Relaxed structures from a DFT study of interstitial H at the prismatic stacking fault on (11-20) in ZnO (P63mc)

They can include metastable forms and reference structures, such as a clean host or a free molecule. Learned potentials proposed many of the starting structures, and made any amorphous part.

A guest at one site (HO120Zn120, charge +1), relaxed in r2SCAN:
241
Lattice="10.4233 0 0 0 11.2085 0 -2.6058 0 24.4823" pbc="T T T"
Zn 0.008 0.935 0.672
O 3.242 0.931 0.687
Zn 5.218 0.932 0.674
O 8.454 0.933 0.677
O 0.635 4.671 0.691
Zn 2.612 4.673 0.678
O 5.848 4.672 0.692
Zn 7.826 4.672 0.675
Zn 0.009 6.538 0.679
O 3.243 6.539 0.692
Zn 5.22 6.539 0.68
O 8.455 6.537 0.687
O 0.636 10.277 0.689
Zn 2.612 10.273 0.677
O 5.848 10.276 0.692
Zn 7.825 10.275 0.67
O 0.632 1.871 2.303
Zn 2.608 1.873 2.278
O 5.828 1.867 2.311
Zn 7.803 1.873 2.263
Zn -0.003 3.738 2.294
O 3.232 3.738 2.31
Zn 5.209 3.739 2.293
O 8.442 3.734 2.308
O 0.63 7.474 2.307
Zn 2.606 7.478 2.292
O 5.841 7.475 2.309
Zn 7.819 7.477 2.285
Zn -0.002 9.337 2.287
O 3.236 9.346 2.31
Zn 5.212 9.34 2.293
O 8.445 9.343 2.299
Zn -0.013 0.917 3.881
O 3.211 0.946 3.936
Zn 5.19 0.933 3.912
O 8.436 0.921 3.885
O 0.626 4.671 3.921
Zn 2.603 4.689 3.904
O 5.822 4.668 3.929
Zn 7.797 4.692 3.892
Zn -0.004 6.54 3.911
O 3.229 6.549 3.924
Zn 5.206 6.541 3.912
O 8.442 6.545 3.914
O 0.627 10.272 3.919
Zn 2.602 10.275 3.91
O 5.816 10.278 3.934
Zn 7.791 10.267 3.896
Zn 2.474 1.938 5.435
Zn 7.888 1.938 5.428
O 0.519 1.865 5.549
O 5.861 1.883 5.52
O 3.206 3.738 5.546
Zn 5.186 3.743 5.538
Zn -0.017 3.777 5.537
O 8.431 3.788 5.541
O 0.622 7.465 5.545
Zn 2.599 7.467 5.534
O 5.82 7.47 5.546
Zn 7.795 7.456 5.524
Zn -0.01 9.321 5.507
Zn 5.189 9.334 5.536
O 8.439 9.325 5.507
O 3.209 9.356 5.557
Zn -0.107 0.929 7.162
Zn 6.017 0.918 7.159
O 8.275 0.946 7.163
O 2.96 0.96 7.17
H 3.925 0.983 7.174
O 0.617 4.673 7.162
Zn 2.59 4.694 7.158
O 5.811 4.658 7.162
Zn 7.783 4.706 7.156
Zn -0.019 6.542 7.16
Zn 5.197 6.533 7.16
O 3.222 6.552 7.164
O 8.428 6.564 7.163
Zn 2.484 10.179 7.163
O 5.873 10.225 7.165
Zn 7.899 10.154 7.161
O 0.527 10.274 7.166
O 0.534 1.863 8.775
O 5.866 1.88 8.805
O 3.217 3.747 8.778
Zn 5.195 3.742 8.798
Zn -0.008 3.775 8.797
O 8.442 3.797 8.779
O 0.634 7.458 8.78
Zn 2.609 7.47 8.802
O 5.832 7.463 8.779
Zn 7.805 7.459 8.81
Zn -0.002 9.313 8.832
Zn 5.2 9.326 8.801
O 8.45 9.328 8.817
O 3.221 9.359 8.768
Zn 2.483 1.949 8.917
Zn 7.884 1.951 8.904
Zn 0.013 0.956 10.415
O 3.248 0.993 10.382
Zn 5.218 0.963 10.391
O 8.472 0.974 10.418
O 0.665 4.612 10.391
O 5.858 4.612 10.385
Zn 2.633 4.661 10.396
Zn 7.824 4.664 10.404
Zn 0.025 6.578 10.396
O 3.265 6.612 10.395
Zn 5.234 6.581 10.397
O 8.479 6.608 10.4
O 0.66 10.215 10.397
Zn 2.627 10.227 10.398
O 5.853 10.22 10.38
Zn 7.821 10.225 10.412
O 5.866 0.992 12.249
O 3.27 10.212 12.249
O 0.666 0.988 12.26
Zn 2.634 0.954 12.282
Zn 7.833 0.95 12.298
Zn 0.028 4.641 12.271
O 3.272 4.616 12.253
Zn 5.241 4.642 12.273
O 8.482 4.612 12.254
O 0.665 6.6 12.254
Zn 2.634 6.575 12.278
O 5.881 6.6 12.252
Zn 7.851 6.575 12.282
Zn 0.024 10.235 12.28
Zn 5.24 10.24 12.273
O 8.477 10.205 12.262
Zn 0.017 1.881 13.86
O 3.254 1.861 13.86
Zn 5.228 1.88 13.856
O 8.465 1.86 13.867
O 0.648 3.745 13.859
Zn 2.623 3.728 13.853
O 5.861 3.745 13.858
Zn 7.836 3.727 13.856
Zn 0.021 7.48 13.861
O 3.257 7.466 13.865
Zn 5.232 7.48 13.857
O 8.47 7.463 13.871
O 0.651 9.347 13.865
Zn 2.625 9.33 13.859
O 5.859 9.348 13.86
Zn 7.834 9.325 13.869
O 0.645 0.941 15.473
Zn 2.619 0.925 15.486
O 5.856 0.941 15.469
Zn 7.831 0.924 15.492
Zn 0.015 4.68 15.484
O 3.251 4.662 15.47
Zn 5.226 4.68 15.483
O 8.463 4.661 15.472
O 0.647 6.543 15.474
Zn 2.622 6.526 15.487
O 5.857 6.544 15.472
Zn 7.832 6.524 15.491
Zn 0.015 10.286 15.488
O 3.25 10.27 15.471
Zn 5.225 10.286 15.485
O 8.463 10.269 15.476
Zn 0.02 1.872 17.095
O 3.254 1.867 17.088
Zn 5.231 1.872 17.092
O 8.466 1.867 17.091
O 0.648 3.738 17.088
Zn 2.626 3.734 17.093
O 5.86 3.738 17.087
Zn 7.837 3.733 17.095
Zn 0.02 7.475 17.095
O 3.254 7.471 17.089
Zn 5.231 7.475 17.093
O 8.466 7.47 17.091
O 0.649 9.342 17.089
Zn 2.626 9.337 17.093
O 5.86 9.342 17.086
Zn 7.837 9.336 17.097
O 0.65 0.933 18.706
Zn 2.627 0.933 18.707
O 5.862 0.933 18.702
Zn 7.839 0.932 18.709
O -1.956 4.671 18.706
Zn 0.022 4.672 18.707
O 3.256 4.671 18.705
Zn 5.233 4.672 18.706
O 0.65 6.538 18.707
Zn 2.627 6.537 18.708
O 5.862 6.538 18.704
Zn 7.839 6.537 18.71
O -1.955 10.275 18.707
Zn 0.022 10.275 18.708
O 3.256 10.275 18.705
Zn 5.233 10.276 18.706
O -1.956 1.87 20.322
Zn 0.022 1.869 20.32
O 3.256 1.87 20.322
Zn 5.233 1.869 20.315
O 0.65 3.735 20.323
Zn 2.627 3.737 20.32
O 5.861 3.735 20.321
Zn 7.839 3.736 20.32
O -1.956 7.474 20.324
Zn 0.022 7.473 20.321
O 3.256 7.474 20.323
Zn 5.233 7.473 20.319
O 0.65 9.339 20.323
Zn 2.627 9.34 20.32
O 5.862 9.339 20.32
Zn 7.839 9.34 20.321
O 0.648 0.932 21.938
Zn 2.625 0.934 21.932
O 5.86 0.932 21.933
Zn 7.837 0.934 21.932
O -1.958 4.672 21.939
Zn 0.019 4.671 21.934
O 3.253 4.672 21.939
Zn 5.23 4.671 21.931
O 0.648 6.537 21.94
Zn 2.625 6.539 21.934
O 5.859 6.537 21.937
Zn 7.837 6.539 21.934
O -1.958 10.276 21.939
Zn 0.019 10.274 21.934
O 3.253 10.276 21.94
Zn 5.23 10.274 21.93
Zn 0.014 1.87 23.543
Zn 5.225 1.871 23.535
Zn 2.62 3.738 23.547
Zn 7.832 3.738 23.546
Zn 0.015 7.472 23.547
Zn 5.226 7.472 23.544
Zn 2.62 9.34 23.547
Zn 7.832 9.34 23.545
O -1.962 1.871 23.553
O 3.248 1.871 23.555
O 0.643 3.736 23.558
O 5.854 3.736 23.554
O -1.962 7.474 23.557
O 3.249 7.474 23.557
O 0.643 9.339 23.557
O 5.855 9.338 23.551

A guest at one site (HO120Zn120, charge +1), relaxed in r2SCAN:
241
Lattice="10.4233 0 0 0 11.2085 0 -2.6058 0 24.4823" pbc="T T T"
O 3.239 0.917 0.629
Zn -0.016 0.934 0.673
Zn 5.218 0.927 0.665
O 8.434 0.937 0.695
O 0.618 4.668 0.698
Zn 2.593 4.68 0.666
O 5.827 4.67 0.694
Zn 7.807 4.673 0.68
Zn -0.009 6.537 0.681
O 3.228 6.54 0.693
Zn 5.208 6.541 0.681
O 8.438 6.537 0.695
O 0.618 10.278 0.694
Zn 2.593 10.264 0.659
O 5.836 10.271 0.69
Zn 7.813 10.273 0.681
Zn 2.589 1.869 2.165
O 0.615 1.868 2.32
O 5.797 1.87 2.306
Zn 7.773 1.879 2.284
Zn -0.028 3.741 2.3
O 3.197 3.738 2.315
Zn 5.184 3.741 2.293
O 8.422 3.738 2.315
O 0.614 7.469 2.313
Zn 2.589 7.498 2.28
O 5.828 7.477 2.308
Zn 7.805 7.475 2.298
Zn -0.019 9.333 2.294
Zn 5.195 9.341 2.294
O 8.429 9.343 2.313
O 3.217 9.36 2.301
Zn -0.111 0.892 3.87
O 3.203 0.944 3.855
Zn 5.197 0.935 3.923
O 8.363 0.934 3.92
O 0.612 4.664 3.936
O 5.79 4.668 3.927
Zn 7.769 4.683 3.908
Zn 2.587 4.774 3.871
Zn -0.027 6.546 3.923
O 8.422 6.539 3.928
O 3.226 6.594 3.922
Zn 5.208 6.553 3.921
O 0.6 10.278 3.925
Zn 2.573 10.272 3.909
O 5.796 10.275 3.931
Zn 7.772 10.258 3.919
Zn 2.29 2.189 4.933
O 0.514 1.89 5.503
Zn 7.784 1.875 5.543
Zn 5.192 3.729 5.544
O 3.191 3.753 5.519
O 8.365 3.752 5.547
O 0.611 7.473 5.547
Zn 2.586 7.493 5.55
Zn 7.799 7.474 5.548
Zn -0.022 9.337 5.539
Zn 5.199 9.333 5.549
O 8.429 9.344 5.538
O 3.215 9.372 5.543
O 5.785 1.85 5.57
Zn -0.107 3.798 5.556
O 5.82 7.468 5.552
H 3.164 1.474 6.641
Zn -0.02 0.936 7.163
Zn 5.39 0.893 7.226
O 8.423 0.949 7.163
O 0.603 4.666 7.158
Zn 2.572 4.691 7.164
O 5.797 4.656 7.161
Zn 7.772 4.696 7.178
Zn -0.019 6.542 7.169
O 3.214 6.549 7.157
Zn 5.192 6.532 7.167
O 8.43 6.549 7.164
Zn 2.566 10.205 7.177
O 5.856 10.228 7.174
O 0.614 10.285 7.157
Zn 7.84 10.265 7.168
O 3.331 0.878 7.38
O 0.627 1.866 8.774
O 5.876 1.876 8.822
Zn 7.856 1.89 8.822
Zn -0.007 3.747 8.802
Zn 5.217 3.735 8.81
O 3.235 3.759 8.77
O 8.447 3.761 8.775
O 0.639 7.468 8.776
Zn 2.614 7.474 8.806
O 5.848 7.451 8.779
Zn 7.824 7.479 8.804
Zn 0.01 9.334 8.808
O 3.248 9.348 8.786
Zn 5.227 9.315 8.818
O 8.463 9.346 8.785
Zn 2.567 1.944 8.975
Zn 0.03 0.96 10.397
O 3.294 0.981 10.437
Zn 5.265 0.97 10.418
O 8.492 0.986 10.395
O 0.673 4.614 10.381
O 5.875 4.613 10.392
Zn 7.845 4.642 10.394
Zn 2.64 4.665 10.391
Zn 0.03 6.58 10.39
O 3.278 6.61 10.393
Zn 5.25 6.575 10.399
O 8.486 6.6 10.389
O 0.681 10.218 10.384
Zn 2.649 10.222 10.41
O 5.882 10.213 10.393
Zn 7.852 10.231 10.396
O 3.282 4.612 12.249
O 8.496 4.608 12.249
O 0.677 6.599 12.247
Zn 2.647 0.938 12.308
O 0.68 0.987 12.253
O 5.898 0.979 12.272
Zn 7.867 0.954 12.279
Zn 0.042 4.64 12.264
Zn 5.252 4.639 12.274
Zn 2.647 6.574 12.276
O 5.89 6.597 12.256
Zn 7.861 6.57 12.27
Zn 0.046 10.234 12.268
O 3.287 10.194 12.264
Zn 5.259 10.23 12.277
O 8.5 10.205 12.252
Zn 2.636 3.725 13.85
Zn 7.848 3.724 13.85
Zn 0.031 1.878 13.852
O 3.27 1.859 13.875
Zn 5.245 1.876 13.863
O 8.48 1.858 13.864
O 0.66 3.744 13.854
O 5.872 3.742 13.861
Zn 0.029 7.477 13.852
O 3.268 7.456 13.868
Zn 5.243 7.476 13.859
O 8.478 7.459 13.863
O 0.661 9.344 13.86
Zn 2.635 9.318 13.868
O 5.875 9.341 13.868
Zn 7.85 9.325 13.856
O 0.654 0.937 15.468
Zn 2.629 0.92 15.492
O 5.866 0.937 15.479
Zn 7.841 0.92 15.483
Zn 0.022 4.677 15.477
O 3.259 4.658 15.471
Zn 5.234 4.676 15.483
O 8.47 4.659 15.471
O 0.653 6.541 15.47
Zn 2.627 6.52 15.487
O 5.865 6.539 15.476
Zn 7.84 6.523 15.483
Zn 0.022 10.282 15.479
O 3.26 10.265 15.477
Zn 5.236 10.282 15.485
O 8.471 10.265 15.473
Zn 0.023 1.869 17.084
O 3.26 1.865 17.094
Zn 5.237 1.869 17.095
O 8.47 1.864 17.09
O 0.652 3.735 17.085
Zn 2.63 3.73 17.09
O 5.864 3.735 17.09
Zn 7.841 3.73 17.09
Zn 0.024 7.472 17.088
O 3.258 7.467 17.09
Zn 5.236 7.472 17.093
O 8.47 7.467 17.089
O 0.653 9.338 17.085
Zn 2.63 9.332 17.094
O 5.865 9.338 17.092
Zn 7.842 9.333 17.091
O 0.651 0.929 18.697
Zn 2.628 0.929 18.706
O 5.863 0.93 18.709
Zn 7.839 0.929 18.704
O -1.956 4.668 18.706
Zn 0.021 4.669 18.7
O 3.256 4.668 18.706
Zn 5.233 4.669 18.705
O 0.65 6.535 18.704
Zn 2.627 6.534 18.706
O 5.862 6.535 18.709
Zn 7.839 6.535 18.705
O -1.956 10.272 18.707
Zn 0.022 10.271 18.7
O 3.257 10.271 18.708
Zn 5.234 10.272 18.706
O -1.961 1.868 20.323
Zn 0.016 1.867 20.301
O 3.253 1.868 20.321
Zn 5.23 1.867 20.318
O 0.646 3.733 20.32
Zn 2.624 3.734 20.316
O 5.857 3.734 20.326
Zn 7.834 3.735 20.318
O -1.96 7.471 20.325
Zn 0.017 7.469 20.314
O 3.252 7.471 20.324
Zn 5.23 7.471 20.319
O 0.647 9.334 20.317
Zn 2.624 9.336 20.318
O 5.858 9.337 20.326
Zn 7.835 9.337 20.318
O 0.642 0.926 21.917
Zn 2.62 0.931 21.926
O 5.851 0.931 21.941
Zn 7.827 0.931 21.929
O -1.967 4.67 21.942
Zn 0.01 4.67 21.924
O 3.244 4.67 21.939
Zn 5.222 4.67 21.932
O 0.64 6.533 21.937
Zn 2.618 6.536 21.931
O 5.851 6.536 21.943
Zn 7.828 6.537 21.933
O -1.965 10.274 21.942
Zn 0.012 10.269 21.923
O 3.246 10.273 21.94
Zn 5.223 10.272 21.933
Zn -0.003 1.874 23.5
O 3.24 1.871 23.55
Zn 5.216 1.87 23.541
Zn 2.609 3.737 23.544
Zn 7.816 3.739 23.547
Zn 0.003 7.467 23.54
Zn 5.215 7.472 23.548
O 0.633 9.331 23.547
Zn 2.611 9.336 23.544
Zn 7.82 9.338 23.545
O -1.978 1.87 23.558
O 0.629 3.736 23.556
O 5.84 3.737 23.561
O -1.974 7.471 23.561
O 3.238 7.47 23.557
O 5.844 9.339 23.56

A guest at one site (HO120Zn120, charge +1), relaxed in r2SCAN:
241
Lattice="10.4233 0 0 0 11.2085 0 -2.6058 0 24.4823" pbc="T T T"
Zn 0.014 0.932 0.679
O 3.249 0.931 0.69
Zn 5.226 0.932 0.68
O 8.461 0.93 0.685
O 0.643 4.673 0.688
Zn 2.619 4.672 0.677
O 5.853 4.673 0.689
Zn 7.83 4.672 0.67
Zn 0.014 6.539 0.683
O 3.248 6.538 0.694
Zn 5.225 6.54 0.683
O 8.46 6.537 0.691
O 0.643 10.275 0.693
Zn 2.62 10.273 0.683
O 5.854 10.275 0.693
Zn 7.831 10.273 0.68
O 0.635 1.869 2.306
Zn 2.612 1.865 2.293
O 5.848 1.867 2.308
Zn 7.825 1.867 2.286
Zn 0.007 3.735 2.288
O 3.241 3.732 2.302
Zn 5.218 3.732 2.287
O 8.454 3.733 2.293
O 0.634 7.471 2.312
Zn 2.611 7.475 2.297
O 5.848 7.471 2.311
Zn 7.826 7.473 2.295
Zn 0.008 9.339 2.297
O 3.242 9.34 2.311
Zn 5.22 9.339 2.297
O 8.455 9.337 2.306
Zn -0.002 0.927 3.903
O 3.236 0.937 3.925
Zn 5.213 0.928 3.907
O 8.445 0.934 3.914
O 0.631 4.671 3.919
Zn 2.607 4.674 3.891
O 5.828 4.666 3.923
Zn 7.803 4.674 3.879
Zn -0.003 6.538 3.915
O 3.231 6.539 3.928
Zn 5.208 6.537 3.911
O 8.441 6.535 3.929
O 0.63 10.272 3.927
Zn 2.606 10.278 3.911
O 5.842 10.272 3.927
Zn 7.819 10.276 3.905
O 0.627 1.862 5.535
Zn 2.601 1.867 5.524
O 5.819 1.865 5.549
Zn 7.794 1.859 5.511
Zn -0.015 3.715 5.496
O 3.211 3.746 5.55
Zn 5.19 3.727 5.518
O 8.435 3.722 5.503
O 0.625 7.467 5.545
Zn 2.602 7.491 5.523
O 5.822 7.462 5.548
Zn 7.798 7.492 5.516
Zn -0.004 9.337 5.531
O 3.23 9.35 5.544
Zn 5.207 9.334 5.529
O 8.442 9.345 5.535
Zn 2.472 4.749 7.036
Zn 7.883 4.746 7.04
Zn -0.003 0.903 7.121
Zn 5.19 0.904 7.139
O 8.447 0.915 7.118
O 5.86 4.676 7.125
Zn 7.799 10.257 7.144
O 3.214 0.946 7.165
O 0.523 4.664 7.16
O 3.206 6.544 7.165
Zn 5.184 6.538 7.156
Zn -0.021 6.573 7.161
O 8.429 6.593 7.167
O 0.624 10.257 7.164
Zn 2.599 10.269 7.153
O 5.825 10.255 7.163
Zn 7.905 1.739 8.777
Zn 2.523 1.769 8.79
O 5.883 1.796 8.769
O 0.563 1.868 8.769
Zn -0.093 3.725 8.78
Zn 5.991 3.696 8.755
O 8.292 3.739 8.764
O 2.985 3.77 8.778
H 3.947 3.838 8.787
O 0.619 7.471 8.789
Zn 2.594 7.493 8.794
O 5.819 7.453 8.781
Zn 7.794 7.5 8.804
Zn -0.007 9.346 8.798
Zn 5.21 9.333 8.797
O 3.233 9.353 8.783
O 8.439 9.362 8.783
Zn 0.028 0.964 10.406
O 3.254 1.008 10.385
Zn 5.222 0.96 10.392
O 8.485 0.981 10.416
O 0.532 4.609 10.383
O 5.878 4.619 10.393
Zn 7.908 4.684 10.449
Zn -0.003 6.621 10.405
O 3.227 6.581 10.384
Zn 5.201 6.572 10.383
O 8.452 6.636 10.409
O 0.657 10.217 10.392
Zn 2.627 10.225 10.398
O 5.861 10.211 10.391
Zn 7.832 10.219 10.408
Zn 2.473 4.692 10.474
O 5.864 0.998 12.25
O 5.834 6.598 12.247
O 0.663 0.996 12.26
Zn 2.63 0.965 12.275
Zn 7.832 0.956 12.287
O 3.245 4.614 12.258
Zn 5.216 4.638 12.273
Zn 0.001 4.671 12.311
O 8.462 4.652 12.3
O 0.667 6.607 12.251
Zn 2.643 6.605 12.286
Zn 7.802 6.611 12.291
Zn 0.022 10.244 12.273
O 3.266 10.219 12.252
Zn 5.238 10.241 12.272
O 8.475 10.21 12.262
Zn 0.009 1.882 13.859
O 3.246 1.864 13.861
Zn 5.22 1.878 13.858
O 8.456 1.866 13.863
O 0.638 3.75 13.868
Zn 2.612 3.727 13.871
O 5.841 3.748 13.858
Zn 7.814 3.725 13.88
Zn 0.01 7.49 13.861
O 3.247 7.479 13.874
Zn 5.221 7.489 13.867
O 8.458 7.475 13.873
Zn 2.616 9.347 13.863
Zn 7.829 9.342 13.874
O 0.642 9.354 13.863
O 5.854 9.352 13.863
O 0.637 0.947 15.473
Zn 2.612 0.931 15.49
O 5.851 0.946 15.471
Zn 7.826 0.931 15.493
Zn 0.004 4.685 15.497
O 3.241 4.67 15.475
Zn 5.216 4.685 15.49
O 8.453 4.667 15.483
O 0.634 6.549 15.471
Zn 2.609 6.533 15.495
O 5.85 6.547 15.472
Zn 7.826 6.531 15.496
Zn 0.01 10.291 15.49
O 3.245 10.276 15.476
Zn 5.22 10.291 15.49
O 8.458 10.277 15.481
Zn 0.015 1.875 17.1
O 3.249 1.871 17.09
Zn 5.226 1.875 17.097
O 8.461 1.872 17.093
O 0.643 3.741 17.093
Zn 2.62 3.737 17.101
O 5.853 3.741 17.088
Zn 7.83 3.736 17.107
Zn 0.014 7.481 17.099
O 3.249 7.475 17.091
Zn 5.226 7.479 17.098
O 8.461 7.476 17.094
O 0.644 9.346 17.089
Zn 2.621 9.342 17.099
O 5.855 9.345 17.088
Zn 7.832 9.341 17.102
O 0.648 0.936 18.707
Zn 2.625 0.936 18.712
O 5.859 0.936 18.704
Zn 7.836 0.935 18.714
O -1.959 4.675 18.711
Zn 0.018 4.676 18.715
O 3.253 4.675 18.708
Zn 5.23 4.675 18.711
O 0.647 6.542 18.707
Zn 2.624 6.541 18.714
O 5.859 6.541 18.706
Zn 7.836 6.541 18.715
O -1.958 10.278 18.71
Zn 0.019 10.279 18.713
O 3.253 10.278 18.708
Zn 5.23 10.278 18.712
O -1.956 1.872 20.325
Zn 0.021 1.87 20.325
O 3.255 1.872 20.324
Zn 5.232 1.87 20.323
O 0.65 3.737 20.324
Zn 2.626 3.738 20.325
O 5.861 3.737 20.321
Zn 7.838 3.738 20.327
O -1.956 7.477 20.326
Zn 0.021 7.475 20.326
O 3.255 7.477 20.325
Zn 5.232 7.475 20.325
O 0.65 9.341 20.324
Zn 2.627 9.343 20.325
O 5.861 9.341 20.322
Zn 7.838 9.343 20.327
O 0.65 0.933 21.94
Zn 2.627 0.935 21.937
O 5.861 0.933 21.937
Zn 7.838 0.935 21.938
O -1.956 4.674 21.941
Zn 0.021 4.672 21.937
O 3.255 4.674 21.94
Zn 5.232 4.672 21.934
O 0.649 6.538 21.941
Zn 2.626 6.54 21.939
O 5.861 6.538 21.94
Zn 7.838 6.54 21.94
O -1.956 10.278 21.942
Zn 0.021 10.276 21.939
O 3.255 10.277 21.941
Zn 5.232 10.276 21.937
Zn 5.23 1.868 23.547
Zn 2.624 3.736 23.548
Zn 7.836 3.736 23.549
O -1.958 1.87 23.557
Zn 0.019 1.868 23.55
O 3.253 1.87 23.557
O 0.647 3.734 23.555
O 5.859 3.734 23.55
O -1.959 7.475 23.559
Zn 0.018 7.473 23.552
O 3.253 7.475 23.558
Zn 5.23 7.474 23.55
O 0.647 9.339 23.558
Zn 2.624 9.341 23.551
O 5.859 9.339 23.555
Zn 7.836 9.341 23.552

A guest at one site (HO120Zn120, charge +1), relaxed in r2SCAN:
241
Lattice="10.4233 0 0 0 11.2085 0 -2.6058 0 24.4823" pbc="T T T"
Zn 0.009 0.925 0.673
O 3.245 0.92 0.675
Zn 5.223 0.925 0.67
O 8.456 0.927 0.684
O 0.638 4.664 0.694
Zn 2.614 4.663 0.666
O 5.851 4.666 0.684
Zn 7.829 4.666 0.676
Zn 0.01 6.533 0.682
O 3.244 6.528 0.69
Zn 5.223 6.532 0.676
O 8.456 6.533 0.69
O 0.639 10.267 0.692
Zn 2.616 10.263 0.673
O 5.851 10.268 0.686
Zn 7.828 10.268 0.678
O 0.629 1.86 2.304
Zn 2.604 1.852 2.273
O 5.843 1.859 2.299
Zn 7.821 1.861 2.287
Zn -0.001 3.727 2.294
O 3.24 3.718 2.291
Zn 5.22 3.724 2.281
O 8.447 3.73 2.306
O 0.632 7.459 2.316
Zn 2.609 7.46 2.295
O 5.842 7.463 2.307
Zn 7.82 7.466 2.295
Zn 0.003 9.328 2.293
O 3.238 9.324 2.3
Zn 5.217 9.331 2.288
O 8.45 9.332 2.305
Zn -0.01 0.916 3.9
O 3.227 0.922 3.902
Zn 5.206 0.919 3.896
O 8.438 0.928 3.918
O 0.625 4.654 3.937
Zn 2.598 4.653 3.868
O 5.826 4.66 3.916
Zn 7.804 4.669 3.902
Zn -0.008 6.525 3.917
O 3.224 6.516 3.933
Zn 5.206 6.53 3.906
O 8.44 6.531 3.927
O 0.622 10.259 3.927
Zn 2.598 10.264 3.895
O 5.837 10.265 3.917
Zn 7.814 10.267 3.908
Zn 2.577 1.844 5.494
O 0.606 1.856 5.537
O 5.814 1.855 5.53
Zn 7.79 1.861 5.515
Zn -0.047 3.708 5.52
O 3.222 3.715 5.54
Zn 5.212 3.718 5.514
O 8.412 3.734 5.541
Zn 2.592 7.486 5.515
O 5.82 7.459 5.538
Zn 7.799 7.471 5.526
Zn -0.018 9.319 5.528
O 3.229 9.328 5.523
Zn 5.21 9.333 5.523
O 8.431 9.334 5.541
O 0.619 7.447 5.557
Zn 2.482 4.81 6.9
Zn -0.063 0.895 7.113
O 3.224 0.909 7.106
Zn 5.209 0.915 7.142
O 8.402 0.934 7.143
O 5.801 4.662 7.144
Zn 7.796 4.683 7.142
Zn 2.583 10.243 7.122
Zn 7.79 10.269 7.147
O 0.599 4.65 7.168
Zn -0.05 6.543 7.17
O 3.216 6.541 7.182
Zn 5.206 6.541 7.152
O 8.41 6.546 7.164
O 0.611 10.259 7.151
O 5.816 10.256 7.154
Zn 2.464 1.638 8.7
O 0.556 1.843 8.754
O 5.839 1.845 8.763
Zn 7.822 1.862 8.781
Zn -0.039 3.721 8.8
Zn 5.36 3.744 8.783
O 8.411 3.75 8.772
O 0.614 7.47 8.775
Zn 2.582 7.515 8.796
O 5.82 7.463 8.771
Zn 7.796 7.492 8.791
Zn -0.014 9.345 8.789
Zn 5.203 9.334 8.785
O 3.224 9.372 8.771
O 8.436 9.355 8.772
O 3.345 3.506 9.193
H 3.562 2.892 9.932
Zn 5.256 0.931 10.367
Zn -0.02 0.963 10.395
O 3.265 1.033 10.369
O 8.446 0.991 10.382
O 0.592 4.643 10.371
O 5.877 4.64 10.396
Zn 7.851 4.658 10.395
Zn -0.019 6.626 10.399
Zn 5.23 6.596 10.392
O 8.446 6.628 10.392
O 3.249 6.653 10.394
O 0.654 10.224 10.378
Zn 2.622 10.222 10.4
O 5.857 10.195 10.387
Zn 7.831 10.228 10.388
Zn 2.51 4.8 10.451
O 0.654 1.006 12.238
O 5.859 0.996 12.238
O 0.664 6.626 12.243
O 3.261 10.23 12.244
O 8.475 10.219 12.245
Zn 2.62 0.97 12.263
Zn 7.829 0.968 12.267
O 8.468 4.639 12.257
Zn 0.006 4.677 12.283
O 3.255 4.667 12.273
Zn 5.226 4.669 12.274
Zn 2.637 6.634 12.304
O 5.852 6.626 12.254
Zn 7.821 6.594 12.274
Zn 5.236 10.244 12.273
Zn 0.02 10.25 12.264
Zn 0.007 1.894 13.843
O 3.243 1.879 13.842
Zn 5.22 1.89 13.842
O 8.455 1.871 13.847
Zn 2.614 3.748 13.857
Zn 7.823 3.737 13.852
O 0.639 3.76 13.85
O 5.847 3.758 13.851
Zn 0.009 7.499 13.857
O 3.253 7.505 13.888
Zn 5.229 7.502 13.872
O 8.458 7.477 13.861
Zn 7.832 9.345 13.857
O 0.641 9.365 13.854
Zn 2.614 9.365 13.865
O 5.857 9.366 13.864
Zn 2.613 0.949 15.476
Zn 7.824 0.938 15.477
O 0.637 0.958 15.457
O 5.849 0.959 15.46
Zn 0.006 4.691 15.482
O 3.244 4.678 15.473
Zn 5.219 4.69 15.482
O 8.455 4.671 15.467
Zn 2.612 6.54 15.495
Zn 7.828 6.536 15.485
O 0.638 6.556 15.465
O 5.853 6.553 15.474
Zn 0.008 10.303 15.482
O 3.246 10.295 15.474
Zn 5.222 10.304 15.488
O 8.456 10.283 15.469
Zn 0.014 1.881 17.086
O 3.249 1.88 17.082
Zn 5.227 1.882 17.089
O 8.46 1.875 17.082
O 0.642 3.748 17.081
Zn 2.62 3.745 17.095
O 5.855 3.748 17.084
Zn 7.832 3.742 17.091
Zn 0.015 7.486 17.091
O 3.25 7.485 17.092
Zn 5.227 7.486 17.096
O 8.462 7.48 17.087
Zn 7.833 9.347 17.091
O 0.644 9.353 17.079
Zn 2.622 9.351 17.091
O 5.855 9.353 17.084
O 0.646 0.94 18.694
Zn 2.624 0.941 18.701
O 5.858 0.941 18.697
Zn 7.836 0.939 18.702
O -1.96 4.677 18.703
Zn 0.017 4.679 18.704
O 3.253 4.68 18.705
Zn 5.23 4.679 18.706
O 0.646 6.545 18.7
Zn 2.624 6.546 18.709
O 5.859 6.545 18.704
Zn 7.836 6.544 18.707
O -1.959 10.281 18.703
Zn 0.018 10.282 18.704
O 3.253 10.284 18.704
Zn 5.23 10.283 18.707
O -1.958 1.872 20.318
Zn 0.019 1.871 20.313
O 3.254 1.873 20.317
Zn 5.232 1.872 20.316
O 0.648 3.738 20.315
Zn 2.626 3.739 20.317
O 5.86 3.738 20.318
Zn 7.837 3.739 20.318
O -1.958 7.476 20.323
Zn 0.02 7.476 20.32
O 3.254 7.478 20.323
Zn 5.232 7.477 20.322
O 0.648 9.342 20.315
Zn 2.626 9.344 20.317
O 5.86 9.343 20.318
Zn 7.838 9.343 20.318
O 0.647 0.931 21.928
Zn 2.625 0.934 21.927
O 5.859 0.933 21.932
Zn 7.836 0.934 21.929
O -1.959 4.671 21.939
Zn 0.018 4.67 21.928
O 3.254 4.672 21.936
Zn 5.231 4.671 21.932
O 0.647 6.536 21.935
Zn 2.625 6.538 21.932
O 5.859 6.537 21.937
Zn 7.837 6.538 21.934
O -1.959 10.275 21.938
Zn 0.019 10.273 21.93
O 3.254 10.276 21.936
Zn 5.231 10.275 21.933
Zn 0.015 1.862 23.538
O 3.25 1.866 23.55
Zn 5.228 1.865 23.543
O 0.644 3.729 23.547
Zn 2.622 3.732 23.541
Zn 7.833 3.733 23.547
Zn 0.016 7.467 23.547
Zn 5.228 7.47 23.548
O 0.644 9.332 23.548
Zn 2.622 9.337 23.543
Zn 7.833 9.336 23.546
O -1.962 1.866 23.553
O 5.856 3.732 23.552
O -1.962 7.469 23.559
O 3.25 7.47 23.555
O 5.856 9.336 23.552
